Relaxed surfaces of RhPt4 (I4/m)

Miller indices refer to the conventional cell with roughly a = 6.2 Å, c = 3.9 Å. A slab's termination, or an adsorbate's site, needn't be the most stable one. Unless it was free, the lattice is the bulk crystal's, which may come from another functional.

A (121) slab (16 Pt and 4 Rh atoms), relaxed in RPBE:
20
Lattice="4.8571 0 0 -2.4238 7.0134 0 0 0 21.2279" pbc="T T F"
Pt 3.256 0.003 7.18
Pt 0.815 1.402 7.182
Pt 3.25 2.819 7.177
Pt -1.616 5.61 7.179
Rh 0.82 4.207 7.252
Pt 2.427 1.402 9.495
Pt 0.016 2.798 9.492
Pt 2.434 4.217 9.487
Pt 0.005 5.622 9.474
Rh 2.43 7.011 9.482
Pt 1.607 0.01 11.736
Pt 4.052 1.406 11.733
Rh 1.625 2.81 11.745
Pt 1.621 5.604 11.741
Pt -0.807 4.199 11.754
Pt 0.808 1.405 14.046
Pt 3.223 2.804 14.048
Pt 0.815 4.211 14.049
Rh -1.621 5.614 13.976
Pt 0.805 7.002 14.051

A (121) slab with H added as an adsorbate (1 H, 32 Pt and 8 Rh atoms), relaxed in RPBE with the first 20 atoms held:
41
Lattice="2.4333 7.0134 0 -9.7143 0 0 0 0 21.2279" pbc="T T F"
Pt -6.458 0.003 5.93
Pt -1.601 0.003 5.93
Pt -8.9 1.402 5.932
Pt -4.043 1.402 5.932
Pt -6.464 2.819 5.927
Pt -1.607 2.819 5.927
Pt -6.474 5.61 5.929
Pt -1.616 5.61 5.929
Rh -4.037 4.207 6.002
Rh 0.82 4.207 6.002
Pt -7.287 1.402 8.245
Pt -2.43 1.402 8.245
Pt -4.842 2.798 8.242
Pt 0.016 2.798 8.242
Pt -7.28 4.217 8.237
Pt -2.423 4.217 8.237
Pt -4.852 5.622 8.224
Pt 0.005 5.622 8.224
Rh -2.427 7.011 8.232
Rh 2.43 7.011 8.232
Pt -8.103 0.011 10.481
Pt -3.245 0.006 10.498
Pt -5.662 1.407 10.477
Pt -0.807 1.396 10.488
Rh -8.094 2.816 10.499
Rh -3.229 2.807 10.491
Pt -5.66 4.202 10.498
Pt -0.8 4.2 10.515
Pt -3.224 5.602 10.488
Pt 1.624 5.603 10.506
Rh -6.44 5.613 12.719
Pt -8.89 1.399 12.792
Pt -4.059 1.42 12.789
Pt -6.479 2.81 12.793
Pt -1.639 2.799 12.791
Pt -4.034 4.213 12.796
Pt 0.842 4.171 12.846
Rh -1.644 5.615 12.753
Pt -4.04 7.005 12.797
Pt -1.597 0.031 12.852
H 0.067 5.626 13.68

A (121) slab with H added as an adsorbate (1 H, 32 Pt and 8 Rh atoms), relaxed in RPBE with the first 20 atoms held:
41
Lattice="2.4333 7.0134 0 -9.7143 0 0 0 0 21.2279" pbc="T T F"
Pt -6.458 0.003 5.93
Pt -1.601 0.003 5.93
Pt -8.9 1.402 5.932
Pt -4.043 1.402 5.932
Pt -6.464 2.819 5.927
Pt -1.607 2.819 5.927
Pt -6.474 5.61 5.929
Pt -1.616 5.61 5.929
Rh -4.037 4.207 6.002
Rh 0.82 4.207 6.002
Pt -7.287 1.402 8.245
Pt -2.43 1.402 8.245
Pt -4.842 2.798 8.242
Pt 0.016 2.798 8.242
Pt -7.28 4.217 8.237
Pt -2.423 4.217 8.237
Pt -4.852 5.622 8.224
Pt 0.005 5.622 8.224
Rh -2.427 7.011 8.232
Rh 2.43 7.011 8.232
Pt -8.102 0.013 10.484
Pt -3.229 0.009 10.507
Pt -5.654 1.408 10.478
Pt -0.811 1.395 10.505
Rh -8.096 2.81 10.491
Rh -3.234 2.81 10.493
Pt -5.67 4.211 10.498
Pt -0.807 4.198 10.501
Pt -3.225 5.607 10.488
Pt 1.617 5.621 10.512
Rh -6.469 5.614 12.72
Rh -1.627 5.62 12.72
Pt -8.894 1.411 12.79
Pt -4.051 1.405 12.789
Pt -6.481 2.81 12.79
Pt -1.628 2.817 12.788
Pt -4.039 4.211 12.791
Pt 0.826 4.207 12.788
Pt -4.048 7.004 12.797
Pt 0.815 7 12.947
H 0.796 6.975 14.5

A (121) slab with H added as an adsorbate (1 H, 32 Pt and 8 Rh atoms), relaxed in RPBE with the first 20 atoms held:
41
Lattice="2.4333 7.0134 0 -9.7143 0 0 0 0 21.2279" pbc="T T F"
Pt -6.458 0.003 5.93
Pt -1.601 0.003 5.93
Pt -8.9 1.402 5.932
Pt -4.043 1.402 5.932
Pt -6.464 2.819 5.927
Pt -1.607 2.819 5.927
Pt -6.474 5.61 5.929
Pt -1.616 5.61 5.929
Rh -4.037 4.207 6.002
Rh 0.82 4.207 6.002
Pt -7.287 1.402 8.245
Pt -2.43 1.402 8.245
Pt -4.842 2.798 8.242
Pt 0.016 2.798 8.242
Pt -7.28 4.217 8.237
Pt -2.423 4.217 8.237
Pt -4.852 5.622 8.224
Pt 0.005 5.622 8.224
Rh -2.427 7.011 8.232
Rh 2.43 7.011 8.232
Pt -8.106 0.008 10.483
Pt -3.25 0.006 10.506
Pt -5.652 1.401 10.486
Pt -0.808 1.401 10.487
Rh -8.086 2.804 10.491
Rh -3.229 2.799 10.498
Pt -5.663 4.198 10.501
Pt -0.805 4.204 10.502
Pt -3.23 5.6 10.492
Pt 1.62 5.606 10.493
Rh -6.479 5.604 12.724
Pt -8.901 1.402 12.8
Pt -6.482 2.799 12.798
Pt -1.614 2.823 12.786
Pt -4.035 4.21 12.795
Pt 0.834 4.195 12.787
Rh -1.634 5.588 12.761
Pt -4.066 6.996 12.794
Pt -4.068 1.429 12.862
Pt 0.847 7.002 12.856
H -3.218 0.005 13.688

A (121) slab with O added as an adsorbate (1 O, 32 Pt and 8 Rh atoms), relaxed in RPBE with the first 20 atoms held:
41
Lattice="2.4333 7.0134 0 -9.7143 0 0 0 0 21.2279" pbc="T T F"
Pt -6.458 0.003 5.93
Pt -1.601 0.003 5.93
Pt -8.9 1.402 5.932
Pt -4.043 1.402 5.932
Pt -6.464 2.819 5.927
Pt -1.607 2.819 5.927
Pt -6.474 5.61 5.929
Pt -1.616 5.61 5.929
Rh -4.037 4.207 6.002
Rh 0.82 4.207 6.002
Pt -7.287 1.402 8.245
Pt -2.43 1.402 8.245
Pt -4.842 2.798 8.242
Pt 0.016 2.798 8.242
Pt -7.28 4.217 8.237
Pt -2.423 4.217 8.237
Pt -4.852 5.622 8.224
Pt 0.005 5.622 8.224
Rh -2.427 7.011 8.232
Rh 2.43 7.011 8.232
Pt -3.267 0.008 10.468
Pt -5.704 1.414 10.512
Pt -0.813 1.392 10.47
Rh -8.102 2.785 10.497
Rh -3.236 2.804 10.484
Pt -5.681 4.184 10.514
Pt -0.777 4.187 10.535
Pt -3.234 5.598 10.475
Pt 1.624 5.584 10.509
Pt -5.696 6.98 10.506
Rh -1.638 5.594 12.725
Pt -8.947 1.341 12.78
Pt -4.066 1.372 12.79
Pt -1.657 2.771 12.8
Pt -4.008 4.187 12.773
Rh -6.46 5.618 12.828
Pt -4.062 6.956 12.806
Pt 0.745 7.007 12.772
Pt -6.449 2.693 12.893
Pt 0.691 4.176 12.891
O -7.282 4.228 13.973

A (121) slab with O added as an adsorbate (1 O, 32 Pt and 8 Rh atoms), relaxed in RPBE with the first 20 atoms held:
41
Lattice="2.4333 7.0134 0 -9.7143 0 0 0 0 21.2279" pbc="T T F"
Pt -6.458 0.003 5.93
Pt -1.601 0.003 5.93
Pt -8.9 1.402 5.932
Pt -4.043 1.402 5.932
Pt -6.464 2.819 5.927
Pt -1.607 2.819 5.927
Pt -6.474 5.61 5.929
Pt -1.616 5.61 5.929
Rh -4.037 4.207 6.002
Rh 0.82 4.207 6.002
Pt -7.287 1.402 8.245
Pt -2.43 1.402 8.245
Pt -4.842 2.798 8.242
Pt 0.016 2.798 8.242
Pt -7.28 4.217 8.237
Pt -2.423 4.217 8.237
Pt -4.852 5.622 8.224
Pt 0.005 5.622 8.224
Rh -2.427 7.011 8.232
Rh 2.43 7.011 8.232
Pt -8.107 0.002 10.474
Pt -5.667 1.401 10.479
Pt -0.811 1.416 10.491
Rh -8.099 2.823 10.512
Rh -3.22 2.787 10.51
Pt -5.66 4.193 10.481
Pt -0.806 4.192 10.519
Pt -3.22 5.592 10.505
Pt 1.619 5.591 10.501
Pt -0.825 7.005 10.496
Rh -6.468 5.595 12.724
Pt -1.587 0.016 12.774
Pt -8.859 1.361 12.788
Pt -4.055 1.38 12.798
Pt -6.483 2.785 12.793
Pt -4.086 4.183 12.778
Rh -1.635 5.618 12.823
Pt -4.036 6.977 12.8
Pt -1.665 2.741 12.938
Pt 0.904 4.2 12.935
O -0.841 4.293 14.027
